Relaxed crystal structures

Hg2SeO2F2 (P2/c), relaxed in r2SCAN+rVV10:
{"group": "P2/c", "cell": {"a": 6.556, "b": 4.713, "c": 7.857, "beta": 92.68}, "sites": [["Hg", "4g", 0.3259, 0.0913, 0.0351], ["Se", "2e", 0, 0.4681, 0.25], ["O", "4g", 0.0269, 0.2365, 0.0872], ["F", "4g", 0.2918, 0.4695, 0.2988]]}

HgVO3 (P-1), relaxed in r2SCAN+rVV10:
{"group": "P-1", "cell": {"a": 3.565, "b": 4.664, "c": 8.607, "alpha": 92.11, "beta": 78.88, "gamma": 89.64}, "sites": [["Hg", "2i", 0.7173, 0.6843, 0.423], ["V", "2i", 0.1915, 0.1233, 0.1355], ["O", "2i", 0.2912, 0.9814, 0.909], ["O", "2i", 0.1845, 0.4672, 0.1506], ["O", "2i", 0.0862, 1.017, 0.3284]]}

HgTaOF4 (P-1), relaxed in r2SCAN+rVV10:
{"group": "P-1", "cell": {"a": 3.87, "b": 7.798, "c": 9.11, "alpha": 54.5, "beta": 89.89, "gamma": 103.25}, "sites": [["Hg", "2i", 0.0241, 0.0425, 0.1155], ["Ta", "2i", 0.2539, 0.439, 0.2847], ["O", "2i", 0.735, 0.4431, 0.2762], ["F", "2i", 0.1149, 0.2013, 0.2572], ["F", "2i", 0.3383, 0.6784, 0.2998], ["F", "2i", 0.327, 0.653, 0.0187], ["F", "2i", 0.1252, 0.225, 0.5435]]}

HgTaOF4 (C2), relaxed in r2SCAN+rVV10:
{"group": "C2", "cell": {"a": 16.062, "b": 3.858, "c": 6.735, "beta": 105.74}, "sites": [["Hg", "4c", 0.0777, 0, 0.1172], ["Ta", "4c", 0.3447, 0.0145, 0.3112], ["O", "4c", 0.3454, 0.4995, 0.3229], ["F", "4c", 0.2201, -0.0068, 0.2848], ["F", "4c", 0.4614, -0.0048, 0.3015], ["F", "4c", 0.3202, -0.0059, 0.0147], ["F", "4c", 0.3733, -0.0059, 0.6112]]}

HgB3O5 (P-1), relaxed in r2SCAN+rVV10:
{"group": "P-1", "cell": {"a": 4.82, "b": 3.518, "c": 12.756, "alpha": 79.5, "beta": 103.49, "gamma": 93.51}, "sites": [["Hg", "2i", 0.2249, 0.1544, 0.0495], ["B", "2i", 0.6926, 0.4933, 0.2151], ["B", "2i", 0.5456, 0.6925, 0.3642], ["B", "2i", 0.0401, 0.7216, 0.3589], ["O", "2i", 0.6298, 0.3623, 0.1198], ["O", "2i", 0.4889, 0.5161, 0.2734], ["O", "2i", 0.9674, 0.6055, 0.2586], ["O", "2i", 0.8253, 0.794, 0.408], ["O", "2i", 0.3232, 0.774, 0.4067]]}

HgB3O5 (P-1), relaxed in r2SCAN:
{"group": "P-1", "cell": {"a": 4.796, "b": 3.706, "c": 13.058, "alpha": 81.35, "beta": 103.44, "gamma": 94.21}, "sites": [["Hg", "2i", 0.2239, 0.1633, 0.0469], ["B", "2i", 0.6871, 0.5023, 0.213], ["B", "2i", 0.5456, 0.6691, 0.3632], ["B", "2i", 0.0383, 0.7181, 0.3554], ["O", "2i", 0.621, 0.3948, 0.1164], ["O", "2i", 0.49, 0.4862, 0.2758], ["O", "2i", 0.9604, 0.6367, 0.2529], ["O", "2i", 0.8257, 0.7736, 0.4063], ["O", "2i", 0.323, 0.7527, 0.4041]]}
